Relaxed structures: I4/mmm Sr3Ti2O7(001) on P42/nmc HgI2(001)

5 cells of Sr3Ti2O7(001) on 4 of HgI2(001), with [120] along [100]; the film is strained by +1.1% and +1.1% in the plane and −0.5% along its normal. The learned potential PET-MAD placed the film on the substrate, for up to three pairs of terminations. DFT then relaxed up to 6 Å on each side of the interface, with the rest of the substrate held and the rest of the film rigid, and the same atoms of each slab alone.

The interface (16 Hg, 32 I, 70 O, 30 Sr and 20 Ti atoms), relaxed in r2SCAN+rVV10:
168
Lattice="8.8052 0 0 0 8.8052 0 0 0 56" pbc="T T F"
I 2.215 -0.001 6.537
I 6.618 -0.001 6.537
I 2.215 4.402 6.537
I 6.618 4.402 6.537
Hg 0.015 4.395 8.309
Hg 4.417 4.395 8.309
Hg 0.015 8.798 8.309
Hg 4.417 8.798 8.309
I 0.012 2.2 10.074
I 4.414 2.2 10.074
I 0.012 6.602 10.074
I 4.414 6.602 10.074
I 2.201 0 12.721
I 6.604 0 12.721
I 2.201 4.403 12.721
I 6.604 4.403 12.721
Hg 2.201 2.201 14.491
Hg 6.604 2.201 14.491
Hg 2.201 6.604 14.491
Hg 6.604 6.604 14.491
I 0 2.201 16.261
I 4.403 2.201 16.261
I 0 6.604 16.261
I 4.403 6.604 16.261
I 2.201 0 19.007
I 6.604 0 19.007
I 2.201 4.403 19.007
I 6.604 4.403 19.007
Hg 0 0 20.777
Hg 4.403 0 20.777
Hg 0 4.403 20.777
Hg 4.403 4.403 20.777
I 0 2.201 22.547
I 4.403 2.201 22.547
I 0 6.604 22.547
I 4.403 6.604 22.547
I 6.687 4.043 25.207
I 2.348 0.287 25.332
I 2.282 4.662 25.335
I 6.793 8.533 25.346
Hg 5.56 5.787 26.834
Hg 1.334 7.123 26.838
Hg 5.487 1.42 26.915
Hg 0.908 2.846 26.932
I 8.415 6.1 28.631
I 4.277 7.223 28.658
I 4.113 2.705 28.777
I 8.68 1.837 29.217
O 8.091 1.322 31.535
O 2.955 3.322 31.59
O 6.48 5.012 31.601
O 1.279 6.768 31.627
O 4.7 8.533 31.619
Sr 2.129 0.551 31.765
Sr 5.639 2.327 31.785
Sr 0.371 4.183 31.76
Sr 3.854 5.844 31.788
Sr 7.355 7.637 31.759
O 1.183 2.337 33.433
O 3.829 1.481 33.52
Ti 8.264 1.466 33.546
Ti 2.981 3.23 33.481
O 7.388 3.226 33.489
O 4.73 4.103 33.547
Ti 6.504 4.989 33.47
O 8.251 5.883 33.521
Ti 1.222 6.761 33.495
O 5.606 6.755 33.544
O 0.324 8.525 33.527
Ti 4.739 8.504 33.499
O 6.481 0.592 33.564
O 2.076 4.993 33.57
O 2.971 7.641 33.578
Sr 2.112 0.579 35.491
O 8.262 1.487 35.452
Sr 5.59 2.359 35.486
O 2.934 3.213 35.475
Sr 0.333 4.141 35.485
O 6.5 4.983 35.483
Sr 3.848 5.873 35.487
O 1.188 6.764 35.498
Sr 7.365 7.609 35.485
O 4.72 8.531 35.496
O 6.485 0.592 37.412
O 3.842 1.471 37.412
Ti 8.247 1.473 37.443
O 1.201 2.353 37.412
Ti 2.964 3.234 37.443
O 7.364 3.232 37.412
O 4.724 4.114 37.412
O 2.081 4.993 37.412
Ti 6.486 4.995 37.443
O 8.246 5.875 37.412
Ti 1.203 6.756 37.443
O 5.603 6.754 37.412
O 2.963 7.636 37.412
O 0.32 8.515 37.412
Ti 4.725 8.518 37.443
Sr 2.084 0.592 39.19
Sr 5.606 2.353 39.19
Sr 0.323 4.115 39.19
Sr 3.845 5.876 39.19
Sr 7.367 7.637 39.19
O 8.246 1.472 39.388
O 2.963 3.233 39.388
O 6.485 4.994 39.388
O 1.202 6.755 39.388
O 4.724 8.516 39.388
O 2.082 0.59 41.664
O 5.604 2.351 41.664
O 0.321 4.112 41.664
O 3.843 5.873 41.664
O 7.365 7.634 41.664
Sr 8.247 1.473 41.862
Sr 2.964 3.234 41.862
Sr 6.486 4.995 41.862
Sr 1.203 6.756 41.862
Sr 4.725 8.517 41.862
Ti 2.083 0.592 43.609
O 6.484 0.59 43.641
O 3.843 1.472 43.64
O 1.2 2.351 43.641
Ti 5.605 2.353 43.609
O 7.365 3.233 43.64
Ti 0.322 4.114 43.609
O 4.723 4.112 43.641
O 2.082 4.994 43.64
Ti 3.844 5.875 43.609
O 8.245 5.873 43.641
O 5.604 6.755 43.64
O 2.962 7.634 43.641
Ti 7.366 7.636 43.609
O 0.321 8.516 43.64
O 2.078 0.589 45.568
Sr 8.257 1.475 45.553
O 5.6 2.35 45.568
Sr 2.974 3.236 45.553
O 0.317 4.111 45.568
Sr 6.496 4.997 45.553
O 3.839 5.872 45.568
Sr 1.213 6.758 45.553
O 7.362 7.633 45.568
Sr 4.735 8.519 45.553
O 6.488 0.59 47.524
O 3.842 1.469 47.524
O 1.204 2.351 47.524
O 7.364 3.23 47.524
O 4.727 4.112 47.524
O 2.081 4.991 47.524
O 8.249 5.873 47.524
O 5.603 6.752 47.524
O 2.966 7.634 47.524
O 0.32 8.513 47.524
Ti 2.102 0.602 47.565
Ti 5.624 2.363 47.565
Ti 0.341 4.124 47.565
Ti 3.863 5.885 47.565
Ti 7.385 7.646 47.565
Sr 8.264 1.479 49.24
Sr 2.981 3.24 49.24
Sr 6.503 5.001 49.24
Sr 1.22 6.762 49.24
Sr 4.742 8.523 49.24
O 2.075 0.584 49.459
O 5.597 2.345 49.459
O 0.314 4.106 49.459
O 3.836 5.867 49.459
O 7.358 7.628 49.459

The strained slab of I4/mmm Sr3Ti2O7(001) alone (70 O, 30 Sr and 20 Ti atoms), relaxed in r2SCAN+rVV10:
120
Lattice="8.8052 0 0 0 8.8052 0 0 0 32" pbc="T T F"
O 8.2 1.469 7.066
O 2.917 3.226 7.065
O 6.439 4.991 7.066
O 1.153 6.749 7.066
O 4.68 8.507 7.066
Sr 2.038 0.607 7.284
Sr 5.563 2.367 7.284
Sr 0.276 4.128 7.284
Sr 3.803 5.89 7.284
Sr 7.321 7.647 7.284
O 6.439 0.593 9.005
O 3.8 1.472 9.004
Ti 8.203 1.485 8.964
O 1.156 2.354 9.006
Ti 2.919 3.247 8.963
O 7.321 3.233 9.006
O 4.678 4.114 9.004
O 2.039 4.994 9.004
Ti 6.442 5.007 8.966
O 8.2 5.876 9.007
Ti 1.159 6.769 8.964
O 5.56 6.755 9.007
O 2.916 7.637 9.004
O 0.277 8.517 9.005
Ti 4.68 8.53 8.965
Sr 2.039 0.599 10.973
O 8.2 1.471 10.956
Sr 5.56 2.36 10.973
O 2.917 3.232 10.956
Sr 0.279 4.12 10.973
O 6.439 4.992 10.956
Sr 3.8 5.882 10.973
O 1.156 6.754 10.956
Sr 7.323 7.643 10.973
O 4.678 8.515 10.956
O 6.439 0.593 12.887
O 3.797 1.473 12.887
Ti 8.202 1.475 12.918
O 1.156 2.354 12.887
Ti 2.919 3.236 12.918
O 7.319 3.234 12.887
O 4.678 4.115 12.887
O 2.035 4.995 12.887
Ti 6.441 4.997 12.918
O 8.2 5.876 12.887
Ti 1.158 6.758 12.918
O 5.558 6.756 12.887
O 2.917 7.637 12.887
O 0.275 8.517 12.887
Ti 4.68 8.519 12.918
Sr 2.038 0.594 14.665
Sr 5.56 2.355 14.665
Sr 0.277 4.116 14.665
Sr 3.799 5.877 14.665
Sr 7.321 7.638 14.665
O 8.2 1.474 14.863
O 2.917 3.235 14.863
O 6.439 4.996 14.863
O 1.156 6.757 14.863
O 4.678 8.518 14.863
O 2.037 0.591 17.139
O 5.559 2.352 17.139
O 0.276 4.113 17.139
O 3.798 5.874 17.139
O 7.32 7.635 17.139
Sr 8.202 1.474 17.337
Sr 2.919 3.235 17.337
Sr 6.441 4.996 17.337
Sr 1.158 6.757 17.337
Sr 4.68 8.518 17.337
Ti 2.038 0.594 19.084
O 6.438 0.592 19.116
O 3.797 1.473 19.115
O 1.155 2.353 19.116
Ti 5.56 2.355 19.084
O 7.319 3.234 19.115
Ti 0.277 4.116 19.084
O 4.677 4.114 19.116
O 2.036 4.995 19.115
Ti 3.799 5.877 19.084
O 8.199 5.875 19.116
O 5.558 6.756 19.115
O 2.916 7.636 19.116
Ti 7.321 7.638 19.084
O 0.275 8.517 19.115
O 2.033 0.59 21.043
Sr 8.211 1.476 21.028
O 5.555 2.351 21.043
Sr 2.928 3.237 21.028
O 0.272 4.112 21.043
Sr 6.45 4.998 21.028
O 3.794 5.873 21.043
Sr 1.167 6.76 21.028
O 7.316 7.635 21.043
Sr 4.689 8.521 21.028
Ti 2.057 0.603 23.04
O 6.442 0.592 22.998
O 3.796 1.47 22.999
O 1.159 2.353 22.998
Ti 5.579 2.364 23.04
O 7.319 3.231 22.999
Ti 0.296 4.125 23.04
O 4.681 4.114 22.998
O 2.035 4.992 22.999
Ti 3.818 5.886 23.04
O 8.203 5.875 22.998
O 5.557 6.753 22.999
O 2.92 7.636 22.998
Ti 7.34 7.647 23.04
O 0.274 8.514 22.999
Sr 8.219 1.481 24.715
Sr 2.936 3.242 24.715
Sr 6.458 5.003 24.715
Sr 1.175 6.764 24.715
Sr 4.697 8.525 24.715
O 2.03 0.586 24.934
O 5.552 2.347 24.934
O 0.269 4.108 24.934
O 3.791 5.869 24.934
O 7.313 7.63 24.934
